Relaxed structures from a DFT study of Zr substituting for Al at the Σ9 (221)[1-10] symmetric tilt grain boundary in CsCl-type NiAl; one Zr atom per 0.25 nm² of boundary, pulled along its normal at 0 K with the lateral lattice held, 56-site bicrystal 4.0 Å across at its narrowest with boundaries 14 Å apart

They can include metastable forms, forms that only their symmetry keeps from distorting, and reference structures, such as a clean host or a free molecule. Many lattices were held, and may come from another functional. Learned potentials proposed many of the starting structures, and made any amorphous part.

A periodic cell (28 Al and 28 Ni atoms), relaxed in PBEsol with the lattice held, which leaves a tensile stress of 22.2 GPa along z:
56
Lattice="4.0488 0 0 2.0244 6.0731 0 0 0 33.5419" pbc="T T T"
Al 4.04 4.022 0.203
Ni 2.017 0.166 1.341
Ni 4.04 1.868 1.618
Al 2.018 5.646 2.802
Al 2.017 2.463 3.167
Ni 4.042 4.018 3.433
Ni 4.042 1.517 4.61
Al 2.017 0.064 5.07
Ni 2.016 4.67 5.058
Al 4.041 3.511 6.151
Ni 2.017 2.029 6.782
Al 4.042 0.596 7.123
Ni 4.042 5.516 8.146
Al 2.017 4.099 8.368
Ni 4.041 2.689 8.554
Al 2.018 1.523 9.583
Ni 4.042 0.081 9.962
Al 4.042 4.676 10.543
Ni 2.018 3.524 11.584
Al 4.042 2.056 11.653
Ni 2.015 0.594 12.076
Ni 4.041 4.157 13.24
Al 2.017 5.689 13.448
Al 2.016 2.575 13.867
Ni 2.017 0.216 14.994
Ni 4.041 1.943 15.207
Al 4.041 4.031 16.445
Al 2.017 6.037 16.615
Al 2.019 2.034 16.969
Ni 4.043 5.889 18.103
Ni 2.02 4.187 18.381
Al 4.042 0.408 19.566
Al 4.043 3.592 19.929
Ni 2.018 2.038 20.197
Ni 2.018 4.538 21.373
Ni 4.042 1.384 21.821
Al 4.043 5.991 21.834
Al 2.018 2.545 22.916
Ni 4.042 4.029 23.553
Al 2.018 5.462 23.887
Ni 2.017 0.539 24.916
Al 4.041 1.958 25.136
Ni 2.017 3.367 25.319
Al 4.041 4.531 26.352
Ni 2.017 5.974 26.73
Al 2.017 1.38 27.313
Ni 4.042 2.533 28.357
Al 2.018 4 28.422
Ni 4.043 5.461 28.846
Ni 2.018 1.895 30.007
Al 4.043 0.365 30.222
Al 4.042 3.481 30.641
Ni 4.042 5.838 31.769
Ni 2.017 4.111 31.986
Al 2.017 2.027 33.232
Al 4.042 0.02 33.391

A periodic cell (28 Al and 28 Ni atoms), relaxed in PBEsol with the lattice held, which leaves a tensile stress of 22.4 GPa along z:
56
Lattice="4.0488 0 0 2.0244 6.0731 0 0 0 33.9578" pbc="T T T"
Al 4.04 4.021 0.16
Ni 2.017 0.15 1.356
Ni 4.04 1.857 1.629
Al 2.017 5.641 2.841
Al 2.017 2.444 3.21
Ni 4.041 3.995 3.526
Ni 4.042 1.504 4.676
Al 2.017 0.061 5.143
Ni 2.016 4.68 5.108
Al 4.041 3.501 6.226
Ni 2.017 2.012 6.885
Al 4.041 0.575 7.201
Ni 4.041 5.51 8.261
Al 2.017 4.087 8.464
Ni 4.042 2.671 8.632
Al 2.017 1.522 9.701
Ni 4.041 0.075 10.049
Al 4.041 4.663 10.661
Ni 2.017 3.495 11.734
Al 4.041 2.037 11.77
Ni 2.016 0.584 12.206
Ni 4.041 4.162 13.344
Al 2.016 5.69 13.624
Al 2.017 2.553 14.025
Ni 2.018 0.208 15.177
Ni 4.042 1.946 15.427
Al 4.042 4.009 16.738
Al 2.017 6.032 16.832
Al 2.019 2.024 17.146
Ni 4.043 5.894 18.337
Ni 2.02 4.187 18.61
Al 4.042 0.404 19.819
Al 4.043 3.6 20.188
Ni 2.018 2.048 20.498
Ni 2.018 4.541 21.651
Ni 4.043 1.369 22.084
Al 4.043 5.986 22.118
Al 2.019 2.545 23.201
Ni 4.043 4.033 23.855
Al 2.019 5.47 24.176
Ni 2.017 0.54 25.227
Al 4.042 1.961 25.433
Ni 2.018 3.375 25.607
Al 4.042 4.526 26.666
Ni 2.017 5.97 27.008
Al 2.018 1.381 27.631
Ni 4.041 2.556 28.701
Al 2.018 4.01 28.733
Ni 4.043 5.46 29.176
Ni 2.017 1.879 30.307
Al 4.042 0.352 30.598
Al 4.042 3.492 30.995
Ni 4.041 5.835 32.152
Ni 2.017 4.097 32.403
Al 2.017 2.039 33.723
Al 4.041 0.012 33.808

A periodic cell (28 Al and 28 Ni atoms), relaxed in RPBE with the lattice held, which leaves a compressive stress of 0.1 GPa along z:
56
Lattice="4.1241 0 0 2.062 6.1861 0 0 0 28.2364" pbc="T T T"
Al 4.124 4.348 0.317
Ni 4.123 2.129 1.302
Ni 2.06 0.429 1.371
Al 2.06 5.657 2.324
Al 2.06 2.765 2.782
Ni 4.122 4.263 2.789
Ni 4.122 1.597 3.731
Al 2.061 0.17 4.081
Ni 2.061 4.878 4.62
Al 4.123 3.568 5.133
Ni 2.06 2.184 5.541
Al 4.122 0.799 6.068
Ni 4.121 5.628 6.533
Al 2.06 4.246 7.043
Ni 4.122 2.867 7.539
Al 2.06 1.51 7.985
Ni 4.121 0.127 8.523
Al 4.121 4.935 8.954
Ni 2.059 3.601 9.479
Al 4.121 2.154 9.966
Ni 2.059 0.774 10.336
Al 2.059 5.683 11.098
Ni 4.121 4.182 11.306
Al 2.059 2.849 11.857
Ni 4.12 1.756 12.554
Ni 2.058 0.113 12.707
Al 4.12 3.886 13.839
Al 2.058 5.863 13.883
Al 2.056 1.828 14.435
Ni 2.057 4.047 15.42
Ni 4.12 5.746 15.49
Al 4.12 0.52 16.441
Ni 2.058 1.913 16.907
Al 4.12 3.411 16.901
Ni 2.058 4.58 17.848
Al 4.12 6.006 18.198
Ni 4.12 1.299 18.738
Al 2.059 2.609 19.251
Ni 4.12 3.993 19.659
Al 2.058 5.378 20.185
Ni 2.059 0.549 20.651
Al 4.121 1.931 21.161
Ni 2.058 3.31 21.657
Al 4.121 4.667 22.103
Ni 2.059 6.05 22.64
Al 2.059 1.242 23.072
Ni 4.121 2.576 23.596
Al 2.059 4.023 24.084
Ni 4.121 5.403 24.453
Al 4.121 0.493 25.216
Ni 2.059 1.994 25.424
Al 4.121 3.328 25.975
Ni 2.06 4.42 26.673
Ni 4.122 6.063 26.824
Al 4.122 0.312 28.001
Al 2.061 2.289 27.956

A periodic cell (28 Al and 28 Ni atoms), relaxed in RPBE with the lattice held, which leaves a tensile stress of 5.6 GPa along z:
56
Lattice="4.1241 0 0 2.062 6.1861 0 0 0 29.0834" pbc="T T T"
Al 4.119 4.233 0.319
Ni 2.057 0.316 1.363
Ni 4.12 2.024 1.374
Al 2.057 5.643 2.431
Al 2.057 2.69 2.844
Ni 4.119 4.201 2.882
Ni 4.118 1.58 3.89
Al 2.057 0.134 4.225
Ni 2.056 4.878 4.769
Al 4.118 3.566 5.298
Ni 2.056 2.166 5.725
Al 4.118 0.79 6.266
Ni 4.119 5.621 6.748
Al 2.057 4.245 7.254
Ni 4.119 2.867 7.75
Al 2.058 1.515 8.226
Ni 4.12 0.137 8.783
Al 4.12 4.931 9.206
Ni 2.058 3.618 9.757
Al 4.12 2.18 10.254
Ni 2.058 0.765 10.606
Al 2.058 5.74 11.469
Ni 4.12 4.242 11.622
Al 2.058 2.855 12.151
Ni 4.12 1.863 12.973
Ni 2.058 0.206 13.068
Al 4.12 3.998 14.233
Al 2.058 5.99 14.331
Al 2.057 1.945 14.861
Ni 2.058 4.155 15.916
Ni 4.12 5.862 15.905
Al 4.12 0.535 16.972
Ni 2.059 1.978 17.423
Al 4.121 3.489 17.385
Ni 2.059 4.599 18.431
Al 4.121 6.045 18.767
Ni 4.121 1.3 19.311
Al 2.059 2.613 19.839
Ni 4.122 4.013 20.267
Al 2.059 5.389 20.808
Ni 2.059 0.558 21.289
Al 4.121 1.933 21.796
Ni 2.058 3.312 22.291
Al 4.12 4.663 22.768
Ni 2.058 6.041 23.324
Al 2.058 1.247 23.747
Ni 4.12 2.56 24.299
Al 2.058 3.999 24.796
Ni 4.12 5.414 25.147
Al 4.12 0.439 26.011
Ni 2.059 1.937 26.163
Al 4.12 3.324 26.692
Ni 2.058 4.316 27.514
Ni 4.12 5.973 27.61
Al 2.057 2.18 28.774
Al 4.12 0.189 28.873

A periodic cell (28 Al and 28 Ni atoms), relaxed in RPBE with the lattice held, which leaves a tensile stress of 10.2 GPa along z:
56
Lattice="4.1241 0 0 2.062 6.1861 0 0 0 29.9305" pbc="T T T"
Al 4.123 4.138 0.31
Ni 2.06 0.219 1.353
Ni 4.123 1.941 1.433
Al 2.06 5.628 2.528
Al 2.06 2.615 2.897
Ni 4.122 4.148 2.976
Ni 4.122 1.555 4.034
Al 2.06 0.1 4.379
Ni 2.06 4.88 4.914
Al 4.121 3.554 5.456
Ni 2.059 2.147 5.915
Al 4.122 0.776 6.456
Ni 4.122 5.604 6.96
Al 2.061 4.236 7.462
Ni 4.123 2.859 7.948
Al 2.061 1.51 8.462
Ni 4.124 0.135 9.034
Al 4.124 4.918 9.453
Ni 2.062 3.616 10.036
Al 4.124 2.19 10.527
Ni 2.062 0.752 10.875
Al 2.062 5.785 11.839
Ni 4.124 4.278 11.928
Al 2.062 2.847 12.447
Ni 2.062 0.27 13.425
Ni 4.124 1.949 13.394
Al 4.124 4.085 14.632
Al 2.063 6.09 14.774
Al 2.063 2.038 15.276
Ni 4.125 5.957 16.32
Ni 2.062 4.237 16.4
Al 4.125 0.549 17.493
Ni 2.063 2.03 17.942
Al 4.125 3.56 17.868
Ni 2.064 4.623 18.999
Al 4.125 6.078 19.345
Ni 4.125 1.302 19.877
Al 2.063 2.624 20.422
Ni 4.126 4.032 20.876
Al 2.064 5.402 21.42
Ni 2.064 0.573 21.926
Al 4.125 1.942 22.426
Ni 2.063 3.318 22.916
Al 4.125 4.668 23.427
Ni 2.062 6.042 23.997
Al 2.062 1.259 24.418
Ni 4.124 2.563 24.998
Al 2.062 3.988 25.492
Ni 4.124 5.426 25.84
Al 4.123 0.392 26.804
Ni 2.061 1.899 26.892
Al 4.123 3.33 27.411
Ni 2.061 4.227 28.357
Ni 4.123 5.907 28.389
Al 2.061 2.091 29.595
Al 4.123 0.085 29.74

A periodic cell (28 Al and 28 Ni atoms), relaxed in RPBE with the lattice held, which leaves a tensile stress of 13.7 GPa along z:
56
Lattice="4.1241 0 0 2.062 6.1861 0 0 0 30.7776" pbc="T T T"
Al 4.122 4.071 0.295
Ni 2.06 0.148 1.353
Ni 4.123 1.886 1.489
Al 2.06 5.625 2.626
Al 2.06 2.555 2.955
Ni 4.123 4.112 3.083
Ni 4.122 1.54 4.175
Al 2.06 0.083 4.55
Ni 2.06 4.885 5.055
Al 4.122 3.548 5.62
Ni 2.059 2.139 6.119
Al 4.123 0.766 6.642
Ni 4.123 5.595 7.183
Al 2.061 4.231 7.674
Ni 4.123 2.853 8.142
Al 2.062 1.507 8.703
Ni 4.124 0.13 9.27
Al 4.124 4.905 9.703
Ni 2.062 3.606 10.318
Al 4.124 2.192 10.79
Ni 2.062 0.739 11.151
Ni 4.125 4.302 12.229
Al 2.062 5.825 12.217
Al 2.062 2.834 12.75
Ni 2.062 0.311 13.788
Ni 4.124 2.018 13.815
Al 4.123 4.152 15.044
Al 2.062 6.171 15.22
Al 2.061 2.11 15.684
Ni 4.124 6.033 16.743
Ni 2.061 4.295 16.878
Al 4.124 0.557 18.015
Al 4.123 3.626 18.345
Ni 2.061 2.069 18.472
Ni 2.062 4.642 19.565
Al 4.124 6.099 19.939
Ni 4.124 1.298 20.443
Al 2.062 2.634 21.01
Ni 4.124 4.042 21.507
Al 2.061 5.416 22.031
Ni 2.061 0.585 22.573
Al 4.123 1.951 23.062
Ni 2.061 3.329 23.534
Al 4.122 4.675 24.093
Ni 2.06 6.052 24.658
Al 2.06 1.276 25.093
Ni 4.122 2.578 25.705
Al 2.06 3.989 26.18
Ni 4.123 5.442 26.541
Al 4.122 0.356 27.607
Ni 2.06 1.879 27.618
Al 4.122 3.347 28.138
Ni 2.06 4.163 29.202
Ni 4.123 5.87 29.177
Al 2.06 2.029 30.432
Al 4.123 0.01 30.608

A periodic cell (28 Al and 28 Ni atoms), relaxed in RPBE with the lattice held, which leaves a tensile stress of 16.1 GPa along z:
56
Lattice="4.1241 0 0 2.062 6.1861 0 0 0 31.6247" pbc="T T T"
Al 4.118 4.024 0.263
Ni 2.056 0.093 1.354
Ni 4.119 1.853 1.534
Al 2.056 5.633 2.716
Al 2.057 2.508 3.007
Ni 4.119 4.09 3.201
Ni 4.119 1.533 4.309
Al 2.057 0.08 4.727
Ni 2.057 4.888 5.173
Al 4.119 3.548 5.785
Ni 2.058 2.138 6.331
Al 4.121 0.753 6.815
Ni 4.121 5.596 7.417
Al 2.059 4.227 7.883
Ni 4.121 2.842 8.316
Al 2.06 1.51 8.947
Ni 4.122 0.121 9.484
Al 4.123 4.889 9.948
Ni 2.061 3.598 10.619
Al 4.122 2.186 11.038
Ni 2.059 0.725 11.426
Ni 4.122 4.316 12.52
Al 2.06 5.858 12.593
Al 2.06 2.813 13.058
Ni 2.06 0.33 14.153
Ni 4.122 2.067 14.233
Al 4.122 4.195 15.471
Al 4.122 0.04 15.658
Al 2.06 2.16 16.076
Ni 4.122 6.091 17.167
Ni 2.059 4.331 17.348
Al 4.121 0.552 18.528
Al 4.121 3.676 18.824
Ni 2.06 2.095 19.015
Ni 2.059 4.652 20.123
Al 4.121 6.107 20.541
Ni 4.121 1.302 20.981
Al 2.058 2.637 21.601
Ni 4.121 4.048 22.14
Al 2.058 5.435 22.627
Ni 2.057 0.588 23.235
Al 4.119 1.96 23.695
Ni 2.057 3.343 24.132
Al 4.117 4.676 24.759
Ni 2.055 6.067 25.292
Al 2.055 1.297 25.763
Ni 4.116 2.592 26.427
Al 2.055 4.002 26.85
Ni 4.118 5.462 27.239
Ni 2.055 1.871 28.331
Al 4.118 0.327 28.408
Al 4.117 3.374 28.868
Ni 2.055 4.118 30.045
Ni 4.118 5.855 29.966
Al 2.056 1.991 31.284
Al 2.056 6.144 31.47

A periodic cell (28 Al and 28 Ni atoms), relaxed in RPBE with the lattice held, which leaves a tensile stress of 17.4 GPa along z:
56
Lattice="4.1241 0 0 2.062 6.1861 0 0 0 32.4718" pbc="T T T"
Al 4.117 4.024 0.24
Ni 2.056 0.086 1.352
Ni 4.118 1.857 1.585
Al 2.057 5.666 2.771
Al 2.057 2.502 3.111
Ni 4.119 4.09 3.313
Ni 4.119 1.528 4.449
Al 2.056 0.063 4.906
Ni 2.056 4.818 5.155
Al 4.118 3.556 5.961
Ni 2.056 2.117 6.521
Al 4.119 0.699 6.963
Ni 4.12 5.608 7.739
Al 2.058 4.208 8.084
Ni 4.12 2.81 8.449
Al 2.059 1.526 9.216
Ni 4.121 0.102 9.682
Al 4.122 4.845 10.209
Ni 2.061 3.591 11.003
Al 4.122 2.155 11.287
Ni 2.059 0.687 11.712
Ni 4.122 4.291 12.826
Al 2.06 5.847 12.963
Al 2.06 2.752 13.402
Ni 2.061 0.306 14.524
Ni 4.123 2.067 14.669
Al 4.123 4.183 15.922
Al 4.123 0.035 16.088
Al 2.062 2.157 16.478
Ni 4.123 6.095 17.59
Ni 2.061 4.325 17.822
Al 4.123 0.516 19.009
Al 4.123 3.681 19.345
Ni 2.061 2.093 19.551
Ni 2.061 4.654 20.685
Al 4.123 6.119 21.144
Ni 4.123 1.363 21.394
Al 2.061 2.627 22.198
Ni 4.123 4.066 22.76
Al 2.061 5.484 23.199
Ni 2.06 0.575 23.973
Al 4.122 1.975 24.322
Ni 2.06 3.373 24.685
Al 4.12 4.657 25.452
Ni 2.057 6.08 25.918
Al 2.057 1.337 26.445
Ni 4.119 2.59 27.237
Al 2.058 4.028 27.522
Ni 4.122 5.495 27.948
Ni 2.057 1.891 29.062
Al 4.12 0.335 29.199
Al 4.119 3.431 29.636
Ni 4.12 5.876 30.76
Ni 2.057 4.115 30.902
Al 2.056 1.998 32.155
Al 2.057 6.146 32.322

A periodic cell (28 Al and 28 Ni atoms), relaxed in RPBE with the lattice held, which leaves a tensile stress of 18.1 GPa along z:
56
Lattice="4.1241 0 0 2.062 6.1861 0 0 0 33.3189" pbc="T T T"
Al 4.126 4.036 0.2
Ni 2.064 0.087 1.357
Ni 4.125 1.869 1.622
Al 2.065 5.7 2.823
Al 2.064 2.498 3.19
Ni 4.127 4.09 3.417
Ni 4.126 1.531 4.58
Al 2.063 0.059 5.057
Ni 2.063 4.785 5.163
Al 4.125 3.568 6.121
Ni 2.064 2.097 6.713
Al 4.126 0.657 7.112
Ni 4.127 5.616 8.012
Al 2.064 4.194 8.297
Ni 4.126 2.779 8.58
Al 2.064 1.543 9.479
Ni 4.126 0.097 9.895
Al 4.126 4.812 10.461
Ni 2.065 3.591 11.382
Al 4.126 2.135 11.547
Ni 2.063 0.66 11.997
Ni 4.127 4.281 13.126
Al 2.065 5.843 13.331
Al 2.065 2.703 13.747
Ni 2.065 0.285 14.9
Ni 4.128 2.07 15.097
Al 4.128 4.167 16.396
Al 4.128 0.033 16.513
Al 2.067 2.152 16.86
Ni 4.129 6.102 18.016
Ni 2.068 4.319 18.282
Al 4.128 0.488 19.482
Al 4.129 3.689 19.85
Ni 2.067 2.099 20.077
Ni 2.066 4.657 21.239
Al 4.13 6.129 21.717
Ni 4.131 1.404 21.821
Al 2.069 2.62 22.78
Ni 4.131 4.091 23.372
Al 2.069 5.532 23.772
Ni 2.068 0.573 24.672
Al 4.131 1.994 24.958
Ni 2.069 3.409 25.238
Al 4.13 4.644 26.139
Ni 2.068 6.091 26.556
Al 2.068 1.377 27.12
Ni 4.128 2.596 28.043
Al 2.067 4.054 28.208
Ni 4.13 5.528 28.656
Ni 2.067 1.907 29.788
Al 4.129 0.345 29.99
Al 4.128 3.485 30.407
Ni 4.128 5.903 31.559
Ni 2.066 4.119 31.755
Al 2.065 2.02 33.052
Al 2.065 6.156 33.172

A periodic cell (28 Al and 28 Ni atoms), relaxed in RPBE with the lattice held, which leaves a tensile stress of 18.6 GPa along z:
56
Lattice="4.1241 0 0 2.062 6.1861 0 0 0 34.166" pbc="T T T"
Al 4.126 4.044 0.157
Ni 2.063 0.069 1.397
Ni 4.124 1.863 1.675
Al 2.065 5.71 2.898
Al 2.064 2.488 3.293
Ni 4.126 4.079 3.549
Ni 4.126 1.525 4.718
Al 2.063 0.054 5.196
Ni 2.063 4.772 5.227
Al 4.125 3.571 6.279
Ni 2.062 2.077 6.888
Al 4.124 0.62 7.262
Ni 4.124 5.611 8.251
Al 2.062 4.176 8.5
Ni 4.123 2.748 8.725
Al 2.061 1.551 9.722
Ni 4.124 0.092 10.084
Al 4.124 4.791 10.699
Ni 2.062 3.568 11.707
Al 4.123 2.113 11.791
Ni 2.06 0.647 12.266
Ni 4.124 4.292 13.375
Al 2.061 5.854 13.693
Al 2.062 2.67 14.075
Ni 2.063 0.292 15.267
Ni 4.125 2.093 15.543
Al 4.125 0.04 16.952
Al 4.125 4.139 16.963
Al 2.064 2.15 17.237
Ni 4.126 6.125 18.476
Ni 2.065 4.33 18.757
Al 4.125 0.483 19.979
Al 4.126 3.706 20.374
Ni 2.064 2.115 20.633
Ni 2.063 4.668 21.798
Ni 4.127 1.419 22.311
Al 4.127 6.139 22.278
Al 2.065 2.623 23.36
Ni 4.127 4.115 23.97
Al 2.065 5.572 24.343
Ni 2.065 0.578 25.337
Al 4.127 2.013 25.577
Ni 2.066 3.443 25.806
Al 4.128 4.639 26.807
Ni 2.066 6.099 27.173
Al 2.066 1.403 27.781
Ni 4.127 2.619 28.798
Al 2.065 4.078 28.876
Ni 4.129 5.545 29.348
Ni 2.065 1.902 30.463
Al 4.128 0.341 30.773
Al 4.128 3.525 31.161
Ni 4.127 5.902 32.348
Ni 2.064 4.101 32.629
Al 2.065 2.055 34.047
Al 2.065 6.153 34.036
